Relaxed point defects in FePd (P4/mmm)

Each is one defect in a periodic cell, named by the atoms that it adds and removes. Nearby atoms may have rearranged, and its site needn't be the most stable one. Unless it was free, the lattice is the bulk crystal's, which may come from another functional.

One Pd vacancy (Fe32Pd31, net moment 113.1 μB), relaxed in r2SCAN:
63
Lattice="-5.4129 -5.4129 7.4768 -5.4129 5.4129 7.4768 -21.6517 0 14.9537" pbc="T T T"
Fe -5.392 -0.019 3.738
Fe -2.727 -0.019 3.738
Pd -6.766 -1.353 5.608
Pd -4.06 1.353 5.608
Fe -8.149 0.03 7.448
Fe -5.432 0.021 7.478
Fe -5.432 2.686 7.478
Pd -9.473 -4.06 9.346
Pd -12.173 -1.347 9.346
Pd -9.473 -1.343 9.346
Pd -6.773 -1.347 9.346
Pd -12.169 1.353 9.346
Pd -9.473 1.353 9.346
Pd -6.776 1.353 9.346
Pd -9.473 4.05 9.346
Pd -6.773 4.053 9.346
Fe -10.805 -2.688 11.214
Fe -8.14 -2.688 11.214
Fe -13.514 0.021 11.214
Fe -10.796 0.03 11.244
Fe -8.149 0.03 11.244
Fe -13.514 2.686 11.214
Fe -10.796 2.677 11.244
Fe -8.149 2.677 11.244
Pd -12.181 -4.06 13.043
Pd -14.886 -1.355 13.043
Pd -17.592 -1.353 13.084
Pd -12.179 -1.353 13.084
Pd -17.594 1.353 13.126
Pd -14.886 1.353 13.084
Pd -12.177 1.353 13.126
Fe -16.209 -5.383 14.925
Fe -16.209 -2.736 14.925
Fe -13.562 -2.736 14.925
Fe -21.661 -0.009 15.004
Fe -18.936 -0.009 15.004
Fe -16.218 -0.019 14.954
Fe -13.553 -0.019 14.954
Fe -18.936 2.716 15.004
Fe -16.218 2.725 14.954
Fe -13.553 2.725 14.954
Pd -20.298 -4.06 16.823
Pd -17.586 -1.36 16.823
Pd -20.298 -1.311 16.823
Pd -22.963 1.353 16.823
Pd -17.634 1.353 16.823
Pd -20.298 4.018 16.823
Fe -21.661 -0.009 18.642
Fe -18.936 -0.009 18.642
Fe -21.661 2.716 18.642
Fe -18.936 2.716 18.642
Fe -21.67 -5.392 18.691
Fe -21.67 -2.727 18.691
Pd -20.298 1.353 20.443
Pd -20.298 -1.351 20.52
Pd -23.003 1.353 20.52
Pd -25.711 -1.355 20.603
Pd -23.005 -1.353 20.561
Pd -25.711 4.062 20.603
Pd -25.711 -4.06 20.68
Fe -24.34 0.021 22.431
Fe -24.34 2.686 22.431
Fe -27.074 -2.697 22.481
